Relaxed structures: Pm-3m SrTiO3(100) on P63mc PbI2(0001) [4H polytype]

6 cells of SrTiO3(100) on 5 of PbI2(0001), with [001] along [1-100]; the film is strained by +1.4% and −2.4% in the plane and +0.5% along its normal. The learned potential PET-MAD placed the film on the substrate, for up to three pairs of terminations. DFT then relaxed up to 6 Å on each side of the interface, with the rest of the substrate held and the rest of the film rigid, and the same atoms of each slab alone.

The interface (40 I, 90 O, 20 Pb, 30 Sr and 30 Ti atoms), relaxed in r2SCAN+rVV10:
210
Lattice="0 7.915 0 -11.4243 -3.9575 0 0 0 60.48" pbc="T T F"
I -6.857 -1.323 7.328
I -9.142 2.634 7.328
I -4.572 2.634 7.328
I -0.002 2.634 7.328
I -2.287 6.591 7.328
Pb -9.14 -2.643 9.213
Pb -6.855 1.314 9.213
Pb -2.286 1.314 9.213
Pb -4.57 5.272 9.213
Pb -0.001 5.272 9.213
I -9.143 -0.005 11.091
I -4.574 -0.005 11.091
I -6.858 3.953 11.091
I -2.289 3.953 11.091
I -0.004 7.91 11.091
I -9.139 -2.638 14.419
I -6.855 1.319 14.419
I -2.285 1.319 14.419
I -4.57 5.277 14.419
I 0 5.277 14.419
Pb -6.855 -1.319 16.301
Pb -9.139 2.638 16.301
Pb -4.57 2.638 16.301
Pb 0 2.638 16.301
Pb -2.285 6.596 16.301
I -9.139 0 18.182
I -4.57 0 18.182
I 0 0 18.182
I -6.855 3.957 18.182
I -2.285 3.958 18.182
I -6.855 -1.319 21.48
I -9.139 2.638 21.48
I -4.57 2.638 21.48
I 0 2.638 21.48
I -2.285 6.596 21.48
Pb -9.139 -2.638 23.362
Pb -6.855 1.319 23.362
Pb -2.285 1.319 23.362
Pb -4.57 5.277 23.362
Pb 0 5.277 23.362
I -9.139 0 25.243
I -4.57 0 25.243
I 0 0 25.243
I -6.855 3.957 25.243
I -2.285 3.958 25.243
I -9.137 -2.657 28.507
I -6.836 1.325 28.513
I -2.25 1.307 28.508
I -4.583 5.271 28.505
I -0.004 5.273 28.517
Pb -11.394 -1.332 30.364
Pb -6.876 -1.328 30.355
Pb -9.133 2.595 30.404
Pb -4.518 2.611 30.376
Pb -2.317 6.563 30.385
I -6.823 3.952 32.206
I -0.015 7.904 32.216
I -9.132 -0.005 32.306
I -4.598 -0.004 32.256
I -2.251 3.951 32.27
O -9.162 -1.925 35.468
O -9.176 2.046 35.468
O -5.349 2.042 35.467
O -1.555 2.036 35.468
O -5.366 5.994 35.467
O -1.541 6 35.468
Sr -11.076 0.015 35.623
Sr -7.254 0.026 35.646
Sr -3.44 0.016 35.64
Sr -11.063 3.986 35.677
Sr -7.27 3.973 35.655
Sr -3.47 3.984 35.66
O -11.07 -2.038 37.429
Ti -9.162 -1.959 37.377
O -7.262 -1.764 37.437
O -9.295 0.063 37.409
O -5.229 0.064 37.414
O -1.672 0.064 37.423
O -7.262 1.909 37.421
Ti -9.172 1.99 37.376
Ti -5.353 1.992 37.376
Ti -1.554 1.996 37.376
O -11.07 2.183 37.446
O -3.454 2.189 37.441
O -9.044 4.022 37.427
O -5.484 4.021 37.422
O -1.424 4.021 37.413
O -3.454 5.871 37.425
Ti -1.545 5.949 37.376
Ti -5.362 5.953 37.376
O -9.167 -1.922 39.391
Sr -11.071 0.034 39.428
Sr -7.262 0.04 39.425
Sr -3.453 0.033 39.429
O -9.161 2.027 39.391
O -5.362 2.029 39.391
O -1.548 2.034 39.392
Sr -11.07 3.997 39.425
Sr -7.263 3.99 39.43
Sr -3.455 3.997 39.425
O -5.356 5.991 39.391
O -1.555 5.986 39.392
O -11.07 -1.933 41.335
Ti -9.166 -1.933 41.335
O -7.262 -1.933 41.335
O -9.166 0.046 41.335
O -5.358 0.046 41.335
O -1.55 0.046 41.335
O -11.07 2.025 41.335
Ti -9.166 2.025 41.335
O -7.262 2.025 41.335
Ti -5.358 2.025 41.335
O -3.454 2.025 41.335
Ti -1.55 2.025 41.335
O -9.166 4.003 41.335
O -5.358 4.003 41.335
O -1.55 4.003 41.335
Ti -5.358 5.982 41.335
O -3.454 5.982 41.335
Ti -1.55 5.982 41.335
O -9.166 -1.933 43.296
Sr -11.07 0.046 43.296
Sr -7.262 0.046 43.296
Sr -3.454 0.046 43.296
O -9.166 2.025 43.296
O -5.358 2.025 43.296
O -1.55 2.025 43.296
Sr -11.07 4.003 43.296
Sr -7.262 4.003 43.296
Sr -3.454 4.003 43.296
O -5.358 5.982 43.296
O -1.55 5.982 43.296
O -11.07 -1.933 45.258
Ti -9.166 -1.933 45.258
O -7.262 -1.933 45.258
O -9.166 0.046 45.258
O -5.358 0.046 45.258
O -1.55 0.046 45.258
O -11.07 2.025 45.258
Ti -9.166 2.025 45.258
O -7.262 2.025 45.258
Ti -5.358 2.025 45.258
O -3.454 2.025 45.258
Ti -1.55 2.025 45.258
O -9.166 4.003 45.258
O -5.358 4.003 45.258
O -1.55 4.003 45.258
Ti -5.358 5.982 45.258
O -3.454 5.982 45.258
Ti -1.55 5.982 45.258
O -9.166 -1.933 47.219
Sr -11.07 0.046 47.219
Sr -7.262 0.046 47.219
Sr -3.454 0.046 47.219
O -9.166 2.025 47.219
O -5.358 2.025 47.219
O -1.55 2.025 47.219
Sr -11.07 4.003 47.219
Sr -7.262 4.003 47.219
Sr -3.454 4.003 47.219
O -5.358 5.982 47.219
O -1.55 5.982 47.219
Ti -9.169 -2 49.152
O -11.069 -1.856 49.171
O -7.261 -1.856 49.171
O -9.165 0.099 49.165
O -5.357 0.099 49.165
O -1.549 0.099 49.165
Ti -9.169 1.958 49.152
Ti -5.361 1.958 49.152
Ti -1.553 1.958 49.152
O -11.069 2.101 49.171
O -7.261 2.101 49.171
O -3.453 2.101 49.171
O -9.165 4.056 49.165
O -5.357 4.056 49.165
O -1.549 4.056 49.165
Ti -5.361 5.915 49.152
Ti -1.553 5.915 49.152
O -3.453 6.059 49.171
O -9.165 -1.898 51.125
O -9.165 2.06 51.125
O -5.357 2.06 51.125
O -1.549 2.06 51.125
O -5.357 6.017 51.125
O -1.549 6.017 51.125
Sr -11.068 -0.005 51.217
Sr -7.26 -0.005 51.217
Sr -3.452 -0.005 51.217
Sr -11.068 3.952 51.217
Sr -7.26 3.952 51.217
Sr -3.452 3.952 51.217
Ti -9.166 -2.021 52.974
O -9.162 0.125 53
O -5.354 0.125 53
O -1.546 0.125 53
Ti -9.166 1.936 52.974
Ti -5.358 1.936 52.974
Ti -1.55 1.936 52.974
O -9.162 4.082 53
O -5.354 4.082 53
O -1.546 4.082 53
Ti -5.358 5.894 52.974
Ti -1.55 5.894 52.974
O -11.066 -1.853 53.148
O -7.258 -1.853 53.148
O -11.066 2.104 53.148
O -7.258 2.104 53.148
O -3.45 2.104 53.148
O -3.45 6.062 53.148

The strained slab of Pm-3m SrTiO3(100) alone (90 O, 30 Sr and 30 Ti atoms), relaxed in r2SCAN+rVV10:
150
Lattice="0 7.915 0 -11.4243 -3.9575 0 0 0 30.72" pbc="T T F"
O -9.166 -1.931 6.515
O -9.165 2.025 6.515
O -5.358 2.026 6.515
O -1.549 2.028 6.515
O -5.357 5.983 6.515
O -1.55 5.986 6.515
Sr -11.07 0.05 6.72
Sr -7.263 0.055 6.711
Sr -3.454 0.05 6.72
Sr -11.07 4.008 6.711
Sr -7.262 4.011 6.72
Sr -3.454 4.009 6.711
Ti -9.165 -1.925 8.429
Ti -9.166 2.032 8.429
Ti -5.357 2.034 8.428
Ti -1.55 2.027 8.429
Ti -5.358 5.991 8.429
Ti -1.55 5.985 8.429
O -7.262 -1.993 8.479
O -11.07 -1.871 8.479
O -9.112 0.047 8.467
O -5.412 0.047 8.466
O -1.495 0.049 8.467
O -11.07 1.966 8.478
O -3.454 1.965 8.479
O -7.262 2.085 8.479
O -9.22 4.005 8.466
O -5.303 4.004 8.467
O -1.604 4.006 8.466
O -3.454 6.043 8.479
O -9.166 -1.93 10.436
O -9.166 2.028 10.436
O -5.358 2.027 10.436
O -1.55 2.028 10.436
O -5.358 5.985 10.436
O -1.55 5.985 10.436
Sr -11.07 0.05 10.478
Sr -7.262 0.052 10.48
Sr -3.454 0.05 10.478
Sr -11.07 4.008 10.48
Sr -7.262 4.009 10.478
Sr -3.454 4.008 10.48
O -11.07 -1.929 12.385
Ti -9.166 -1.929 12.385
O -7.262 -1.929 12.385
O -9.166 0.05 12.385
O -5.358 0.05 12.385
O -1.55 0.05 12.385
O -11.07 2.029 12.385
Ti -9.166 2.029 12.385
O -7.262 2.029 12.385
Ti -5.358 2.029 12.385
O -3.454 2.029 12.385
Ti -1.55 2.029 12.385
O -9.166 4.007 12.385
O -5.358 4.007 12.385
O -1.55 4.007 12.385
Ti -5.358 5.986 12.385
O -3.454 5.986 12.385
Ti -1.55 5.986 12.385
O -9.166 -1.929 14.347
Sr -11.07 0.05 14.347
Sr -7.262 0.05 14.347
Sr -3.454 0.05 14.347
O -9.166 2.029 14.347
O -5.358 2.029 14.347
O -1.55 2.029 14.347
Sr -11.07 4.007 14.347
Sr -7.262 4.007 14.347
Sr -3.454 4.007 14.347
O -5.358 5.986 14.347
O -1.55 5.986 14.347
O -11.07 -1.929 16.308
Ti -9.166 -1.929 16.308
O -7.262 -1.929 16.308
O -9.166 0.05 16.308
O -5.358 0.05 16.308
O -1.55 0.05 16.308
O -11.07 2.029 16.308
Ti -9.166 2.029 16.308
O -7.262 2.029 16.308
Ti -5.358 2.029 16.308
O -3.454 2.029 16.308
Ti -1.55 2.029 16.308
O -9.166 4.007 16.308
O -5.358 4.007 16.308
O -1.55 4.007 16.308
Ti -5.358 5.986 16.308
O -3.454 5.986 16.308
Ti -1.55 5.986 16.308
O -9.166 -1.929 18.269
Sr -11.07 0.05 18.269
Sr -7.262 0.05 18.269
Sr -3.454 0.05 18.269
O -9.166 2.029 18.269
O -5.358 2.029 18.269
O -1.55 2.029 18.269
Sr -11.07 4.007 18.269
Sr -7.262 4.007 18.269
Sr -3.454 4.007 18.269
O -5.358 5.986 18.269
O -1.55 5.986 18.269
Ti -9.169 -1.996 20.202
O -11.068 -1.853 20.221
O -7.26 -1.853 20.221
O -9.165 0.103 20.215
O -5.356 0.103 20.215
O -1.548 0.103 20.215
Ti -9.169 1.962 20.202
Ti -5.361 1.962 20.202
Ti -1.553 1.962 20.202
O -11.068 2.105 20.221
O -7.26 2.105 20.221
O -3.452 2.105 20.221
O -9.165 4.06 20.215
O -5.356 4.06 20.215
O -1.548 4.06 20.215
Ti -5.361 5.919 20.202
Ti -1.553 5.919 20.202
O -3.452 6.062 20.221
O -9.165 -1.894 22.175
O -9.165 2.064 22.175
O -5.357 2.064 22.175
O -1.549 2.064 22.175
O -5.357 6.021 22.175
O -1.549 6.021 22.175
Sr -11.068 -0.002 22.267
Sr -7.26 -0.002 22.267
Sr -3.451 -0.002 22.267
Sr -11.068 3.956 22.267
Sr -7.26 3.956 22.267
Sr -3.451 3.956 22.267
Ti -9.165 -2.018 24.024
O -9.161 0.128 24.05
O -5.353 0.128 24.05
O -1.545 0.128 24.05
Ti -9.165 1.94 24.024
Ti -5.357 1.94 24.024
Ti -1.549 1.94 24.024
O -9.161 4.086 24.05
O -5.353 4.086 24.05
O -1.545 4.086 24.05
Ti -5.357 5.897 24.024
Ti -1.549 5.897 24.024
O -11.066 -1.85 24.198
O -7.258 -1.85 24.198
O -11.066 2.108 24.198
O -7.258 2.108 24.198
O -3.45 2.108 24.198
O -3.45 6.065 24.198

The interface (40 I, 90 O, 20 Pb, 30 Sr and 30 Ti atoms), relaxed in r2SCAN+rVV10:
210
Lattice="0 7.915 0 -11.4243 -3.9575 0 0 0 60.48" pbc="T T F"
I -6.857 -1.323 7.366
I -9.142 2.634 7.366
I -4.572 2.634 7.366
I -0.002 2.634 7.366
I -2.287 6.591 7.366
Pb -9.14 -2.643 9.251
Pb -6.855 1.314 9.251
Pb -2.286 1.314 9.251
Pb -4.57 5.272 9.251
Pb -0.001 5.272 9.251
I -9.143 -0.005 11.128
I -4.574 -0.005 11.128
I -6.858 3.953 11.128
I -2.289 3.953 11.128
I -0.004 7.91 11.128
I -9.139 -2.638 14.457
I -6.855 1.319 14.457
I -2.285 1.319 14.457
I -4.57 5.277 14.457
I 0 5.277 14.457
Pb -6.855 -1.319 16.339
Pb -9.139 2.638 16.339
Pb -4.57 2.638 16.339
Pb 0 2.638 16.339
Pb -2.285 6.596 16.339
I -9.139 0 18.22
I -4.57 0 18.22
I 0 0 18.22
I -6.855 3.957 18.22
I -2.285 3.958 18.22
I -6.855 -1.319 21.518
I -9.139 2.638 21.518
I -4.57 2.638 21.518
I 0 2.638 21.518
I -2.285 6.596 21.518
Pb -9.139 -2.638 23.4
Pb -6.855 1.319 23.4
Pb -2.285 1.319 23.4
Pb -4.57 5.277 23.4
Pb 0 5.277 23.4
I -9.139 0 25.281
I -4.57 0 25.281
I 0 0 25.281
I -6.855 3.957 25.281
I -2.285 3.958 25.281
I -9.131 -2.597 28.59
I -11.421 1.329 28.573
I -6.852 1.299 28.575
I -2.278 1.326 28.571
I -4.573 5.322 28.593
Pb -9.147 2.636 30.45
Pb -11.41 -1.311 30.459
Pb -6.852 -1.307 30.472
Pb -4.559 2.634 30.451
Pb -2.291 6.609 30.453
I -9.188 0.027 32.319
I -4.525 0.024 32.313
I -6.845 3.949 32.333
I -11.362 3.971 32.33
I -2.337 3.97 32.327
O -8.694 4.067 35.443
O -4.88 4.057 35.446
O -8.686 0.097 35.533
O -4.885 0.107 35.529
O -1.081 0.098 35.492
O -1.067 4.066 35.474
O -10.599 -1.871 35.563
O -6.78 -1.867 35.558
Ti -10.594 0.269 35.62
Ti -6.781 0.266 35.641
Ti -2.972 0.269 35.626
O -10.586 2.081 35.573
O -6.791 2.078 35.581
O -2.974 2.081 35.574
Ti -10.584 4.231 35.595
Ti -6.782 4.234 35.582
Ti -2.975 4.232 35.591
O -2.983 6.045 35.563
Sr -8.689 -1.75 37.366
Sr -8.687 2.212 37.361
Sr -4.879 2.224 37.354
Sr -1.073 2.205 37.364
O -6.79 4.116 37.446
Sr -4.878 6.155 37.373
Sr -1.069 6.172 37.358
O -10.613 0.147 37.467
O -6.78 0.142 37.48
O -2.972 0.147 37.47
O -10.578 4.112 37.453
O -2.979 4.112 37.451
O -10.484 -1.845 39.428
O -6.895 -1.846 39.43
O -4.881 -0.003 39.429
O -8.692 0.23 39.419
O -1.071 0.229 39.418
Ti -10.598 0.252 39.441
Ti -6.776 0.253 39.445
Ti -2.982 0.252 39.442
O -10.704 2.114 39.426
O -6.676 2.114 39.426
O -3.087 2.113 39.426
O -8.689 3.954 39.422
O -1.076 3.954 39.426
Ti -10.585 4.209 39.437
Ti -6.79 4.209 39.435
O -4.882 4.186 39.413
Ti -2.967 4.208 39.436
O -2.869 6.069 39.428
Sr -8.689 -1.794 41.376
O -10.593 0.185 41.376
O -6.785 0.185 41.376
O -2.977 0.185 41.376
Sr -8.689 2.164 41.376
Sr -4.881 2.164 41.376
Sr -1.073 2.164 41.376
O -10.593 4.142 41.376
O -6.785 4.142 41.376
O -2.977 4.142 41.376
Sr -4.881 6.121 41.376
Sr -1.073 6.121 41.376
O -10.593 -1.794 43.337
O -6.785 -1.794 43.337
Ti -10.593 0.185 43.337
O -8.689 0.185 43.337
Ti -6.785 0.185 43.337
O -4.881 0.185 43.337
Ti -2.977 0.185 43.337
O -1.073 0.185 43.337
O -10.593 2.164 43.337
O -6.785 2.164 43.337
O -2.977 2.164 43.337
Ti -10.593 4.142 43.337
O -8.689 4.142 43.337
Ti -6.785 4.142 43.337
O -4.881 4.142 43.337
Ti -2.977 4.142 43.337
O -1.073 4.142 43.337
O -2.977 6.121 43.337
Sr -8.689 -1.794 45.299
O -10.593 0.185 45.299
O -6.785 0.185 45.299
O -2.977 0.185 45.299
Sr -8.689 2.164 45.299
Sr -4.881 2.164 45.299
Sr -1.073 2.164 45.299
O -10.593 4.142 45.299
O -6.785 4.142 45.299
O -2.977 4.142 45.299
Sr -4.881 6.121 45.299
Sr -1.073 6.121 45.299
O -10.593 -1.794 47.26
O -6.785 -1.794 47.26
Ti -10.593 0.185 47.26
O -8.689 0.185 47.26
Ti -6.785 0.185 47.26
O -4.881 0.185 47.26
Ti -2.977 0.185 47.26
O -1.073 0.185 47.26
O -10.593 2.164 47.26
O -6.785 2.164 47.26
O -2.977 2.164 47.26
Ti -10.593 4.142 47.26
O -8.689 4.142 47.26
Ti -6.785 4.142 47.26
O -4.881 4.142 47.26
Ti -2.977 4.142 47.26
O -1.073 4.142 47.26
O -2.977 6.121 47.26
Sr -8.688 -1.792 49.162
O -10.593 0.182 49.201
O -6.785 0.182 49.201
O -2.977 0.182 49.201
Sr -8.688 2.165 49.162
Sr -4.88 2.165 49.162
Sr -1.071 2.165 49.162
O -10.593 4.14 49.201
O -6.785 4.14 49.201
O -2.977 4.14 49.201
Sr -4.88 6.123 49.162
Sr -1.071 6.123 49.162
O -10.593 -1.798 51.18
O -6.785 -1.798 51.18
Ti -10.591 0.191 51.217
O -8.688 0.179 51.164
Ti -6.783 0.191 51.217
O -4.88 0.179 51.164
Ti -2.975 0.191 51.217
O -1.072 0.179 51.164
O -10.593 2.159 51.18
O -6.785 2.159 51.18
O -2.977 2.159 51.18
Ti -10.591 4.148 51.217
O -8.688 4.136 51.164
Ti -6.783 4.148 51.217
O -4.88 4.136 51.164
Ti -2.975 4.148 51.217
O -1.072 4.136 51.164
O -2.977 6.117 51.18
Sr -8.686 -1.789 52.924
Sr -8.686 2.168 52.924
Sr -4.878 2.169 52.924
Sr -1.07 2.169 52.924
Sr -4.878 6.126 52.924
Sr -1.07 6.126 52.924
O -10.595 0.18 53.125
O -6.786 0.18 53.125
O -2.978 0.18 53.125
O -10.595 4.138 53.125
O -6.786 4.138 53.125
O -2.978 4.138 53.125

The strained slab of Pm-3m SrTiO3(100) alone (90 O, 30 Sr and 30 Ti atoms), relaxed in r2SCAN+rVV10:
150
Lattice="0 7.915 0 -11.4243 -3.9575 0 0 0 30.72" pbc="T T F"
O -8.687 0.093 6.543
O -4.879 0.11 6.513
O -1.071 0.093 6.541
O -4.879 4.05 6.542
O -8.687 4.066 6.513
O -1.071 4.066 6.513
O -10.601 -1.877 6.676
O -6.773 -1.877 6.676
Ti -10.597 0.27 6.692
Ti -6.782 0.27 6.692
Ti -2.981 0.27 6.692
O -10.581 2.08 6.676
O -6.793 2.081 6.676
O -2.966 2.08 6.676
Ti -10.59 4.228 6.692
Ti -6.789 4.227 6.692
Ti -2.974 4.227 6.692
O -2.985 6.038 6.676
Sr -8.689 -1.736 8.432
Sr -8.689 2.201 8.442
Sr -4.881 2.221 8.432
Sr -1.073 2.201 8.443
Sr -4.881 6.159 8.442
Sr -1.072 6.179 8.432
O -10.609 0.145 8.544
O -6.767 0.144 8.544
O -2.992 0.145 8.544
O -10.576 4.102 8.544
O -6.8 4.102 8.544
O -2.959 4.102 8.544
O -10.416 -1.851 10.51
O -6.961 -1.851 10.511
O -4.88 -0.074 10.514
Ti -10.606 0.256 10.52
O -8.688 0.299 10.491
Ti -6.773 0.256 10.52
Ti -2.99 0.256 10.52
O -1.072 0.299 10.491
O -10.769 2.107 10.51
O -6.608 2.107 10.511
O -3.153 2.107 10.51
O -8.688 3.884 10.514
O -1.072 3.884 10.514
Ti -10.581 4.213 10.52
Ti -6.798 4.213 10.52
Ti -2.965 4.213 10.52
O -4.88 4.257 10.492
O -2.8 6.064 10.51
Sr -8.689 -1.797 12.461
O -10.593 0.182 12.461
O -6.785 0.182 12.461
O -2.977 0.182 12.461
Sr -8.689 2.16 12.461
Sr -4.881 2.16 12.461
Sr -1.073 2.16 12.461
O -10.593 4.139 12.461
O -6.785 4.139 12.461
O -2.977 4.139 12.461
Sr -4.881 6.118 12.461
Sr -1.073 6.118 12.461
O -10.593 -1.797 14.422
O -6.785 -1.797 14.422
Ti -10.593 0.182 14.422
O -8.689 0.182 14.422
Ti -6.785 0.182 14.422
O -4.881 0.182 14.422
Ti -2.977 0.182 14.422
O -1.073 0.182 14.422
O -10.593 2.16 14.422
O -6.785 2.16 14.422
O -2.977 2.16 14.422
Ti -10.593 4.139 14.422
O -8.689 4.139 14.422
Ti -6.785 4.139 14.422
O -4.881 4.139 14.422
Ti -2.977 4.139 14.422
O -1.073 4.139 14.422
O -2.977 6.118 14.422
Sr -8.689 -1.797 16.384
O -10.593 0.182 16.384
O -6.785 0.182 16.384
O -2.977 0.182 16.384
Sr -8.689 2.16 16.384
Sr -4.881 2.16 16.384
Sr -1.073 2.16 16.384
O -10.593 4.139 16.384
O -6.785 4.139 16.384
O -2.977 4.139 16.384
Sr -4.881 6.118 16.384
Sr -1.073 6.118 16.384
O -10.593 -1.797 18.345
O -6.785 -1.797 18.345
Ti -10.593 0.182 18.345
O -8.689 0.182 18.345
Ti -6.785 0.182 18.345
O -4.881 0.182 18.345
Ti -2.977 0.182 18.345
O -1.073 0.182 18.345
O -10.593 2.16 18.345
O -6.785 2.16 18.345
O -2.977 2.16 18.345
Ti -10.593 4.139 18.345
O -8.689 4.139 18.345
Ti -6.785 4.139 18.345
O -4.881 4.139 18.345
Ti -2.977 4.139 18.345
O -1.073 4.139 18.345
O -2.977 6.118 18.345
Sr -8.687 -1.796 20.247
Sr -8.687 2.162 20.247
Sr -4.879 2.162 20.247
Sr -1.071 2.162 20.247
Sr -4.879 6.119 20.247
Sr -1.071 6.119 20.247
O -10.593 0.179 20.286
O -6.785 0.179 20.286
O -2.977 0.179 20.286
O -10.593 4.136 20.286
O -6.785 4.136 20.286
O -2.977 4.136 20.286
O -8.688 0.176 22.249
O -4.88 0.176 22.249
O -1.072 0.176 22.249
O -8.688 4.133 22.249
O -4.88 4.133 22.249
O -1.072 4.133 22.249
O -10.593 -1.802 22.265
O -6.785 -1.802 22.265
Ti -10.591 0.187 22.302
Ti -6.783 0.187 22.302
Ti -2.975 0.187 22.302
O -10.593 2.156 22.265
O -6.785 2.156 22.265
O -2.977 2.156 22.265
Ti -10.591 4.145 22.302
Ti -6.783 4.145 22.302
Ti -2.975 4.145 22.302
O -2.977 6.113 22.265
Sr -8.686 -1.792 24.009
Sr -8.686 2.165 24.009
Sr -4.878 2.165 24.009
Sr -1.07 2.165 24.009
Sr -4.878 6.123 24.009
Sr -1.07 6.123 24.009
O -10.594 0.177 24.21
O -6.786 0.177 24.21
O -2.978 0.177 24.21
O -10.594 4.134 24.21
O -6.786 4.134 24.21
O -2.978 4.134 24.21
